Relaxed structures from a DFT study of interstitial C near the interface of SiO2 on 4H-SiC(1-100)

They can include metastable forms and reference structures, such as a clean host or a free molecule. Learned potentials proposed many of the starting structures, and made any amorphous part.

A periodic cell (C81H4O69Si112, charge -2), relaxed in r2SCAN:
266
Lattice="12.3112 0 0 0 10.0772 0 -0.1149 0.7693 25.09" pbc="T T T"
Si 4.499 5.303 0.205
Si 7.577 5.277 0.191
C 1.43 7.2 0.22
C 4.55 7.199 0.221
H 3.003 10.035 0.18
Si 10.681 5.173 0.313
Si 1.433 5.312 0.302
C 10.609 7.063 0.286
C 7.604 7.055 0.406
Si 6.057 2.713 1.131
Si 2.985 2.806 1.125
C 6.028 4.585 1.061
C 9.115 4.566 1.128
Si 6.13 7.75 1.123
Si 9.071 7.742 1.147
Si 3.003 7.777 1.134
Si 12.182 7.777 1.11
Si 9.138 2.729 1.21
Si 12.241 2.68 1.151
C 12.247 4.57 1.163
C 2.981 4.695 1.194
C 2.995 9.648 1.208
C 6.119 9.659 1.201
C 9.148 9.663 1.188
C 12.181 9.659 1.183
Si 1.445 0.214 2.029
Si 4.552 0.218 2.028
C 1.476 2.111 2.028
C 4.505 2.119 2.011
Si 7.627 0.206 2.088
Si 10.666 0.2 2.087
C 7.595 2.107 2.071
C 10.697 2.102 2.072
Si 12.229 5.229 2.933
Si 6.065 5.252 2.873
Si 9.135 5.253 2.894
C 12.219 7.129 2.909
C 2.992 7.162 2.938
Si 2.997 5.275 2.952
C 6.053 7.144 2.952
C 9.169 7.141 2.967
Si 1.464 2.734 3.809
Si 4.528 2.736 3.793
Si 7.614 2.736 3.818
Si 10.695 2.732 3.825
C 1.459 4.624 3.847
C 4.537 4.623 3.82
C 7.606 4.621 3.806
C 10.683 4.617 3.821
Si 7.616 7.75 3.818
Si 1.449 7.77 3.808
Si 4.538 7.774 3.822
Si 10.693 7.754 3.828
C 1.448 9.66 3.82
C 4.544 9.667 3.823
C 7.634 9.646 3.855
C 10.691 9.645 3.855
Si 2.999 0.211 4.689
Si 6.092 0.21 4.692
Si 9.163 0.203 4.735
Si 12.226 0.21 4.706
C 2.995 2.108 4.701
C 6.075 2.106 4.691
C 9.16 2.103 4.726
C 12.234 2.108 4.712
Si 1.462 5.253 5.617
Si 4.548 5.254 5.59
Si 7.626 5.252 5.581
Si 10.698 5.251 5.592
C 1.465 7.148 5.615
C 4.543 7.15 5.618
C 7.635 7.141 5.615
C 10.715 7.14 5.624
Si 6.095 2.734 6.448
Si 3.002 2.736 6.464
Si 9.174 2.727 6.493
Si 12.231 2.736 6.477
C 3.011 4.625 6.511
C 6.088 4.62 6.475
C 9.17 4.617 6.495
C 12.228 4.624 6.511
Si 3.011 7.769 6.503
Si 6.098 7.764 6.487
Si 9.177 7.762 6.502
Si 12.242 7.763 6.514
C 3.005 9.662 6.48
C 6.115 9.653 6.467
C 9.182 9.652 6.524
C 12.228 9.652 6.485
C 4.559 2.108 7.315
Si 1.442 10.291 7.333
Si 4.583 10.289 7.303
C 1.451 2.109 7.353
C 7.629 2.099 7.364
C 10.716 2.108 7.411
Si 7.641 10.281 7.381
Si 10.72 10.285 7.41
Si 6.101 5.257 8.241
Si 9.183 5.246 8.273
Si 3.023 5.254 8.296
Si 12.229 5.258 8.291
C 3.03 7.147 8.306
C 6.115 7.145 8.271
C 9.192 7.141 8.293
C 12.257 7.147 8.317
Si 7.639 2.722 9.129
Si 1.443 2.751 9.111
Si 4.583 2.758 9.057
C 7.63 4.609 9.113
C 4.62 9.647 9.058
C 1.434 9.659 9.104
Si 10.725 2.728 9.198
C 1.451 4.624 9.164
C 4.591 4.629 9.178
C 10.702 4.62 9.229
Si 1.505 7.762 9.211
Si 4.585 7.753 9.188
Si 7.652 7.761 9.171
Si 10.718 7.763 9.21
C 7.656 9.649 9.172
C 10.746 9.654 9.211
Si 3.038 10.368 9.726
C 3.027 2.129 9.849
C 6.079 2.089 9.968
C 9.172 2.086 10.039
Si 6.098 10.283 10.013
C -0.033 2.117 10.13
Si -0.024 10.292 10.122
Si 9.2 10.28 10.065
Si 7.63 5.233 10.863
Si 1.462 5.218 10.951
Si 4.631 5.205 11.011
Si 10.705 5.257 11.04
C 1.504 7.102 10.998
C 4.666 7.091 10.979
C 7.673 7.133 10.96
C 10.712 7.154 11.028
C 3.078 9.396 11.168
Si 3.021 2.629 11.602
Si 6.056 2.668 11.724
Si 9.195 2.679 11.811
C 3.012 4.513 11.756
C 9.108 4.555 11.793
C 6.109 9.666 11.796
C 6.195 4.534 11.885
Si 3.119 7.631 11.905
Si -0.024 7.748 11.862
Si 6.165 7.784 11.862
Si 9.17 7.807 11.895
C 9.22 9.685 11.857
Si -0.035 2.744 11.95
C 12.244 4.632 11.962
C 0.016 9.623 11.955
C 4.504 2.045 12.598
C 7.59 2.101 12.646
C 3.101 9.37 12.56
C 1.6 2.014 12.684
C 10.717 2.07 12.745
Si 7.653 10.31 12.69
Si 10.757 10.271 12.835
Si 4.705 10.288 12.9
Si 1.494 10.238 12.986
O 8.688 4.923 13.168
O 3.364 6.735 13.297
O -0.061 7.089 13.367
Si 7.144 4.435 13.547
Si 2.976 5.2 13.488
O 6.388 7.495 13.492
O 8.979 7.542 13.527
Si 0.07 5.485 13.653
H 10.649 2.473 13.766
O 7.286 2.816 13.902
O 2.13 2.539 13.954
Si 3.777 2.714 14.147
O 1.541 5.165 14.23
O 7.645 9.704 14.207
H 5.033 9.987 14.304
O 4.031 4.318 14.356
Si 7.667 8.072 14.367
O 10.844 9.783 14.401
O 1.478 9.913 14.568
O 11.348 5.098 14.829
O 6.68 5.123 14.893
O 4.201 2.005 15.51
O 2.796 7.785 15.867
Si 1.721 9.011 15.909
Si 11.191 9.355 15.941
O 7.644 7.789 15.955
O 0.216 8.442 16.134
O 11.027 3.061 16.403
Si 11.309 4.659 16.388
Si 6.118 5.186 16.409
O 5.105 6.453 16.422
O 9.97 8.556 16.568
O 11.461 0.581 16.845
Si 4.195 2.838 16.912
O 5.471 3.798 16.928
Si 4.069 7.591 16.901
O 2.941 3.857 16.992
O 2.254 10.04 17.046
O 0.429 4.905 17.15
O 10.095 5.393 17.127
O 4.678 9.118 17.068
O 7.41 5.25 17.33
Si 8.532 8.312 17.259
Si 11.705 2.025 17.45
O 0.96 2.392 17.624
Si 1.547 3.897 17.791
O 7.93 9.659 17.938
Si 3.669 10.162 17.866
O 4.173 1.629 17.982
Si 8.789 5.508 18.09
O 8.695 7.123 18.376
O 3.528 7.176 18.362
O 11.096 2.25 18.916
O 8.91 4.373 19.243
O 1.909 4.267 19.315
O 3.481 9.618 19.363
O 9.838 9.805 19.542
Si 8.227 10.182 19.495
O 8.064 1.763 19.729
Si 3.781 8.042 19.748
O 0.003 8.384 19.976
O 5.268 7.879 20.232
Si 8.633 3.192 20.372
O 7.241 9.352 20.439
Si 11.383 2.214 20.519
Si 11.077 9.353 20.499
O 2.536 7.578 20.679
Si 1.308 4.41 20.815
O 0.593 5.865 20.892
O 11.751 0.698 20.95
O 0.25 3.204 20.996
Si 0.952 7.456 20.96
O 10.005 2.765 21.135
O 6.944 6.422 21.233
Si 6.59 8.06 21.385
O 7.797 3.972 21.53
O 10.401 8.474 21.612
O 2.494 4.193 21.927
Si 7.835 5.482 22.2
O 9.336 6.16 22.285
O 0.682 7.963 22.472
O 7.927 8.322 22.505
O 5.47 8.228 22.609
Si 9.409 7.771 22.652
O 2.942 9.017 23.182
Si 2.738 4.542 23.491
Si 1.401 8.82 23.626
Si 4.494 8.891 23.651
O 0.726 10.322 23.685
O 4.072 5.448 23.781
O 7.348 5.401 23.759
O 4.959 10.472 23.751
O 7.615 0.871 23.881
O 10.453 0.876 23.869
O 1.429 5.433 23.892
H 10.675 5.47 24.017
O 10.3 8.17 23.982
Si 6.146 1.09 24.583
Si 11.934 1.056 24.554
Si 9.032 1.196 24.608
O 2.825 3.287 24.566
O 5.924 2.706 24.764
O 12.171 2.677 24.763
O 9.047 2.823 24.815

A periodic cell (C81H4O69Si112, charge -4), relaxed in r2SCAN:
266
Lattice="12.3112 0 0 0 10.0772 0 -0.1149 0.7693 25.09" pbc="T T T"
Si 4.498 5.297 0.207
Si 7.575 5.275 0.189
C 1.429 7.196 0.218
C 4.55 7.194 0.218
H 3.005 10.03 0.18
Si 10.679 5.169 0.314
Si 1.431 5.308 0.307
C 10.606 7.058 0.285
C 7.605 7.053 0.397
Si 6.057 2.706 1.134
Si 2.985 2.799 1.127
C 6.028 4.579 1.057
C 9.113 4.56 1.123
Si 6.133 7.742 1.128
Si 3.004 7.771 1.14
Si 12.181 7.771 1.114
Si 9.138 2.723 1.212
Si 12.241 2.674 1.155
C 12.245 4.564 1.161
C 2.981 4.69 1.192
Si 9.069 7.733 1.153
C 2.996 9.642 1.208
C 6.12 9.653 1.201
C 9.149 9.657 1.189
C 12.181 9.654 1.183
Si 1.448 0.206 2.037
Si 4.553 0.21 2.035
C 1.477 2.104 2.026
C 4.506 2.113 2.009
Si 7.627 0.199 2.095
Si 10.667 0.193 2.093
C 7.596 2.101 2.069
C 10.697 2.095 2.07
Si 6.066 5.245 2.879
Si 9.136 5.245 2.9
Si 12.23 5.222 2.939
C 6.054 7.137 2.948
C 12.221 7.122 2.906
C 2.994 7.155 2.935
Si 2.998 5.267 2.957
C 9.169 7.135 2.965
Si 1.467 2.725 3.816
Si 4.529 2.728 3.8
Si 7.615 2.728 3.824
Si 10.698 2.723 3.831
C 1.461 4.616 3.845
C 4.539 4.616 3.818
C 7.607 4.613 3.804
C 10.684 4.609 3.819
Si 7.617 7.743 3.825
Si 10.694 7.746 3.836
Si 1.452 7.763 3.817
Si 4.54 7.767 3.831
C 1.452 9.653 3.818
C 4.546 9.66 3.82
C 7.634 9.639 3.853
C 10.694 9.638 3.852
Si 3.003 0.202 4.703
Si 6.092 0.202 4.705
Si 9.166 0.194 4.742
Si 12.231 0.2 4.718
C 2.999 2.101 4.7
C 6.077 2.099 4.689
C 9.162 2.095 4.722
C 12.237 2.099 4.709
Si 1.467 5.245 5.626
Si 4.549 5.247 5.599
Si 7.627 5.245 5.59
Si 10.704 5.242 5.601
C 1.469 7.14 5.612
C 4.545 7.142 5.615
C 7.636 7.134 5.612
C 10.719 7.131 5.62
Si 3.006 2.724 6.478
Si 6.096 2.725 6.459
Si 9.179 2.717 6.501
Si 12.241 2.723 6.487
C 3.014 4.616 6.509
C 6.091 4.613 6.474
C 9.174 4.607 6.49
C 12.232 4.613 6.507
Si 3.014 7.764 6.518
Si 6.099 7.762 6.497
Si 9.179 7.754 6.507
Si 12.249 7.756 6.526
C 6.113 9.649 6.466
C 9.186 9.644 6.516
C 12.237 9.644 6.48
C 3.011 9.654 6.477
C 1.457 2.096 7.35
C 4.566 2.103 7.316
Si 4.577 10.28 7.338
C 7.634 2.093 7.361
C 10.721 2.096 7.405
Si 1.456 10.273 7.362
Si 7.642 10.272 7.386
Si 10.729 10.271 7.416
Si 3.027 5.248 8.309
Si 9.189 5.237 8.279
Si 12.241 5.246 8.301
Si 6.099 5.253 8.252
C 3.034 7.14 8.304
C 6.116 7.14 8.269
C 9.194 7.131 8.285
C 12.264 7.133 8.313
Si 1.466 2.721 9.127
Si 4.576 2.746 9.074
Si 7.643 2.714 9.138
C 7.635 4.604 9.11
C 1.464 9.647 9.1
C 4.611 9.646 9.073
Si 10.742 2.707 9.205
C 1.458 4.606 9.162
C 4.594 4.631 9.184
C 10.709 4.601 9.221
Si 1.513 7.766 9.236
Si 4.586 7.769 9.197
Si 7.652 7.761 9.172
Si 10.724 7.753 9.208
C 7.661 9.646 9.16
C 10.754 9.642 9.197
C 3.041 2.1 9.846
Si 3.05 10.292 9.898
C 6.087 2.09 9.967
C 9.181 2.076 10.033
Si 6.096 10.28 10.023
C -0.023 2.09 10.123
Si 0.006 10.252 10.143
Si 9.211 10.267 10.06
Si 7.631 5.239 10.863
Si 1.47 5.219 10.957
Si 4.609 5.246 11.027
Si 10.716 5.241 11.036
C 1.505 7.092 11.01
C 4.64 7.149 10.985
C 7.667 7.134 10.954
C 10.707 7.131 11.009
C 2.808 9.591 11.438
Si 3.037 2.604 11.598
Si 6.052 2.676 11.728
C 3.015 4.506 11.748
Si 9.21 2.669 11.812
C 9.113 4.547 11.781
C 6.163 9.684 11.787
C 9.231 9.678 11.841
C 6.197 4.553 11.879
Si -0.031 7.747 11.853
Si 6.152 7.821 11.86
Si 9.178 7.802 11.874
Si -0.002 2.7 11.953
C 12.247 4.602 11.955
Si 3.117 7.791 11.953
C -0.034 9.592 11.957
C 4.528 2.067 12.598
C 7.6 2.107 12.642
C 1.63 1.982 12.667
C 10.729 2.05 12.741
Si 7.682 10.313 12.678
Si 1.637 10.147 12.825
Si 10.769 10.243 12.832
C 3.334 9.369 12.898
Si 4.834 10.314 12.993
O 8.698 4.918 13.16
O 3.346 6.732 13.272
O 12.209 7.064 13.354
Si 7.15 4.438 13.531
Si 2.964 5.21 13.468
O 6.41 7.519 13.492
O 9.004 7.509 13.506
Si 0.065 5.468 13.631
H 10.665 2.456 13.759
O 7.306 2.826 13.902
O 2.122 2.537 13.951
Si 3.762 2.723 14.122
O 1.529 5.164 14.228
O 7.757 9.698 14.198
Si 7.709 8.075 14.342
H 5.497 10.344 14.311
O 4.011 4.333 14.363
O 10.773 9.769 14.414
O 1.286 9.931 14.483
O 11.341 5.084 14.819
O 6.696 5.127 14.888
O 4.18 2.031 15.506
O 2.778 7.838 15.811
Si 1.69 9.073 15.786
O 7.674 7.787 15.94
Si 11.201 9.356 15.924
O 0.221 8.452 16.16
O 11.001 3.067 16.414
Si 11.285 4.663 16.371
Si 6.091 5.213 16.379
O 5.089 6.488 16.378
O 9.997 8.555 16.608
Si 4.041 7.63 16.831
O 11.44 0.584 16.853
Si 4.168 2.869 16.887
O 5.439 3.837 16.927
O 2.254 10.098 16.94
O 2.913 3.888 16.998
O 4.67 9.146 17.037
O 10.056 5.393 17.101
O 0.388 4.915 17.169
Si 8.544 8.317 17.242
O 7.362 5.282 17.342
Si 11.69 2.025 17.442
O 0.939 2.405 17.64
Si 1.52 3.913 17.787
Si 3.639 10.197 17.792
O 7.927 9.661 17.93
O 4.151 1.66 17.968
Si 8.758 5.522 18.068
O 3.521 7.199 18.309
O 8.685 7.133 18.378
O 11.078 2.253 18.916
O 8.889 4.384 19.227
O 1.886 4.279 19.317
O 3.437 9.639 19.295
Si 8.208 10.191 19.479
O 9.816 9.822 19.56
O 8.043 1.774 19.717
Si 3.759 8.073 19.684
O -0.015 8.401 19.977
O 5.236 7.914 20.216
Si 8.614 3.206 20.352
O 7.216 9.371 20.43
Si 11.363 2.228 20.512
Si 11.061 9.368 20.502
O 2.523 7.6 20.635
Si 1.29 4.421 20.813
O 0.585 5.881 20.896
Si 0.947 7.473 20.944
O 11.733 0.714 20.958
O 0.223 3.222 21.003
O 9.981 2.779 21.126
O 6.917 6.433 21.219
Si 6.564 8.074 21.363
O 7.775 3.986 21.512
O 10.396 8.483 21.619
O 2.477 4.196 21.926
Si 7.813 5.495 22.185
O 9.316 6.169 22.268
O 0.69 7.971 22.463
O 7.913 8.33 22.483
Si 9.392 7.778 22.648
O 5.457 8.226 22.6
O 2.941 9.021 23.183
Si 2.729 4.541 23.491
Si 1.402 8.818 23.629
O 7.337 5.409 23.747
Si 4.493 8.887 23.654
O 0.725 10.32 23.684
O 4.964 10.467 23.748
O 4.066 5.446 23.777
O 7.617 0.867 23.882
O 10.453 0.872 23.871
O 1.423 5.434 23.892
H 10.673 5.473 24.015
O 10.286 8.163 23.979
Si 6.149 1.083 24.589
Si 11.933 1.052 24.559
Si 9.033 1.189 24.615
O 2.821 3.284 24.562
O 5.926 2.7 24.762
O 12.17 2.673 24.762
O 9.047 2.817 24.814

A periodic cell (C81H4O69Si112, charge -3, net moment 1 μB), relaxed in r2SCAN:
266
Lattice="12.3112 0 0 0 10.0772 0 -0.1149 0.7693 25.09" pbc="T T T"
Si 4.487 5.299 0.209
Si 7.558 5.274 0.178
C 1.417 7.194 0.219
C 4.535 7.195 0.217
H 2.99 10.033 0.184
Si 10.664 5.168 0.309
Si 1.419 5.306 0.302
C 10.593 7.058 0.281
C 7.588 7.052 0.385
Si 6.041 2.708 1.136
Si 2.972 2.798 1.131
C 6.015 4.579 1.058
C 9.095 4.56 1.119
Si 6.119 7.742 1.119
Si 9.05 7.733 1.142
Si 2.99 7.771 1.134
Si 12.166 7.77 1.109
Si 9.12 2.723 1.212
Si 12.226 2.673 1.152
C 12.23 4.562 1.156
C 2.967 4.688 1.191
C 2.98 9.642 1.211
C 6.103 9.653 1.204
C 9.13 9.657 1.195
C 12.166 9.652 1.186
Si 1.431 0.206 2.036
Si 4.537 0.21 2.035
C 1.461 2.103 2.028
C 4.491 2.112 2.014
Si 7.607 0.2 2.098
Si 10.652 0.194 2.093
C 7.577 2.102 2.075
C 10.681 2.095 2.071
Si 6.049 5.246 2.872
Si 9.115 5.246 2.891
Si 12.211 5.221 2.929
C 6.038 7.137 2.94
C 12.201 7.121 2.899
C 2.977 7.154 2.93
Si 2.981 5.267 2.95
C 9.145 7.136 2.954
Si 1.449 2.724 3.813
Si 4.51 2.727 3.8
Si 7.594 2.729 3.826
Si 10.68 2.723 3.827
C 1.442 4.613 3.837
C 4.521 4.614 3.813
C 7.587 4.614 3.804
C 10.665 4.608 3.811
Si 7.595 7.744 3.817
Si 10.669 7.747 3.816
Si 1.433 7.76 3.802
Si 4.525 7.766 3.815
C 1.434 9.651 3.822
C 4.526 9.659 3.826
C 7.61 9.641 3.864
C 10.678 9.639 3.858
Si 2.983 0.201 4.704
Si 6.065 0.203 4.715
Si 9.146 0.198 4.737
Si 12.219 0.201 4.723
C 2.98 2.098 4.705
C 6.053 2.1 4.7
C 9.143 2.098 4.723
C 12.22 2.098 4.711
Si 1.444 5.241 5.61
Si 4.529 5.245 5.585
Si 7.604 5.247 5.584
Si 10.681 5.242 5.585
C 1.446 7.137 5.594
C 4.53 7.139 5.596
C 7.609 7.137 5.609
C 10.684 7.132 5.592
Si 2.983 2.721 6.475
Si 6.068 2.725 6.465
Si 9.158 2.724 6.494
Si 12.222 2.719 6.484
C 2.994 4.611 6.498
C 6.064 4.613 6.474
C 9.152 4.613 6.486
C 12.211 4.606 6.493
Si 3 7.755 6.481
Si 6.072 7.761 6.488
Si 9.155 7.758 6.492
Si 12.209 7.754 6.477
C 2.991 9.646 6.489
C 9.164 9.649 6.514
C 12.229 9.645 6.503
C 6.076 9.652 6.495
C 4.531 2.1 7.342
C 1.442 2.082 7.359
C 7.611 2.1 7.362
C 10.699 2.103 7.405
Si 1.457 10.272 7.39
Si 4.534 10.278 7.368
Si 7.623 10.282 7.379
Si 10.705 10.278 7.41
Si 6.071 5.25 8.244
C 12.204 7.131 8.232
Si 2.998 5.24 8.287
Si 12.216 5.24 8.275
Si 9.167 5.251 8.267
C 3.018 7.136 8.258
C 6.087 7.142 8.268
C 9.166 7.142 8.271
Si 1.44 2.691 9.129
Si 4.54 2.731 9.099
Si 7.621 2.732 9.128
C 1.441 4.56 9.127
C 7.611 4.619 9.103
Si 1.442 7.752 9.091
C 4.559 9.641 9.141
Si 10.715 2.731 9.197
C 4.559 4.625 9.186
C 10.688 4.625 9.219
Si 4.556 7.758 9.173
Si 7.634 7.77 9.155
Si 10.695 7.753 9.207
C 1.472 9.643 9.182
C 10.722 9.648 9.193
C 7.644 9.658 9.156
C 3.007 2.067 9.943
C 6.066 2.102 9.972
C 9.154 2.099 10.029
Si 6.097 10.294 10.006
C 12.253 2.099 10.123
Si 3.038 10.233 10.055
Si 9.187 10.29 10.063
Si 12.252 10.262 10.124
C 1.171 7.018 10.692
Si 7.615 5.267 10.848
Si 1.394 5.219 10.888
C 7.645 7.163 10.938
Si 4.6 5.266 11.007
Si 10.689 5.293 11.036
C 4.649 7.156 10.971
C 10.617 7.175 11.007
Si 2.988 2.752 11.637
Si 6.037 2.726 11.722
Si 9.177 2.71 11.798
C 9.09 4.582 11.771
C 2.982 4.665 11.776
Si 6.182 7.842 11.837
C 6.132 9.722 11.778
Si -0.052 2.758 11.947
C 6.179 4.59 11.868
Si 12.203 7.742 11.933
Si 9.138 7.835 11.883
C -0.051 9.643 11.925
C 3.132 9.644 11.863
C 9.198 9.719 11.86
C 12.232 4.636 11.953
C 1.678 7.363 12.035
Si 3.363 7.782 12.15
C 7.57 2.149 12.639
C 4.49 2.173 12.61
C 1.578 2.052 12.678
C 10.689 2.107 12.733
Si 1.569 10.199 12.741
Si 4.616 10.382 12.681
Si 7.64 10.363 12.69
Si 10.747 10.316 12.817
O 8.679 4.977 13.145
O 11.745 7.019 13.388
Si 7.139 4.484 13.522
Si 3.017 5.441 13.508
O 3.792 6.89 13.503
O 6.399 7.551 13.465
O 8.956 7.598 13.52
Si 0.024 5.528 13.63
H 10.625 2.517 13.75
O 7.293 2.873 13.895
O 2.072 2.567 13.977
Si 3.718 2.809 14.15
H 4.686 9.923 14.085
O 1.551 5.49 14.195
O 7.607 9.765 14.215
O 1.815 9.728 14.29
O 3.939 4.411 14.389
Si 7.659 8.131 14.353
O 10.856 9.889 14.409
O 11.438 4.901 14.823
O 6.667 5.163 14.872
O 4.2 2.066 15.48
Si 1.839 9.002 15.741
O 2.838 7.723 15.898
O 7.671 7.824 15.941
Si 11.239 9.376 15.903
O 0.306 8.52 15.962
Si 11.362 4.582 16.393
Si 6.168 5.17 16.404
O 11.036 2.998 16.486
O 5.163 6.43 16.49
O 10.044 8.527 16.534
O 2.344 10.086 16.848
O 11.505 0.524 16.92
Si 4.243 2.837 16.903
O 5.531 3.781 16.931
Si 4.103 7.551 16.927
O 2.995 3.853 17.062
O 10.166 5.38 17.106
O 4.721 9.075 17.078
O 0.47 4.851 17.169
Si 8.596 8.314 17.223
O 7.49 5.218 17.286
Si 11.752 1.973 17.507
O 1.011 2.345 17.653
Si 1.584 3.855 17.823
Si 3.688 10.155 17.784
O 4.242 1.599 17.944
O 8.005 9.662 17.918
Si 8.856 5.501 18.056
O 8.748 7.117 18.338
O 3.549 7.143 18.387
O 11.162 2.222 18.977
O 8.968 4.383 19.232
O 3.394 9.614 19.272
O 1.905 4.223 19.355
Si 8.259 10.194 19.475
O 9.867 9.829 19.563
O 8.089 1.778 19.7
Si 3.762 8.072 19.731
O 0.019 8.402 19.986
O 5.25 7.972 20.235
Si 8.65 3.207 20.353
O 7.261 9.371 20.415
Si 11.09 9.358 20.524
Si 11.392 2.209 20.582
O 2.541 7.603 20.691
Si 1.306 4.404 20.845
O 0.609 5.87 20.894
O 11.748 0.693 21.03
Si 0.959 7.463 20.966
O 0.24 3.212 21.077
O 9.997 2.768 21.155
O 6.918 6.45 21.217
Si 6.584 8.095 21.374
O 7.781 3.993 21.486
O 10.405 8.44 21.6
O 2.505 4.19 21.939
Si 7.804 5.495 22.178
O 9.307 6.162 22.277
O 0.676 7.959 22.479
O 7.926 8.345 22.485
Si 9.397 7.77 22.646
O 5.473 8.243 22.613
O 2.932 9.018 23.183
Si 2.735 4.536 23.503
Si 1.393 8.817 23.634
O 7.319 5.402 23.738
Si 4.484 8.891 23.653
O 0.715 10.317 23.692
O 4.068 5.444 23.784
O 4.941 10.475 23.755
O 7.599 0.866 23.885
O 10.437 0.868 23.877
O 1.421 5.426 23.891
H 10.657 5.469 24.011
O 10.287 8.164 23.975
Si 11.919 1.049 24.561
Si 6.131 1.087 24.59
Si 9.016 1.189 24.617
O 2.817 3.278 24.571
O 5.91 2.703 24.766
O 12.156 2.67 24.762
O 9.029 2.816 24.817
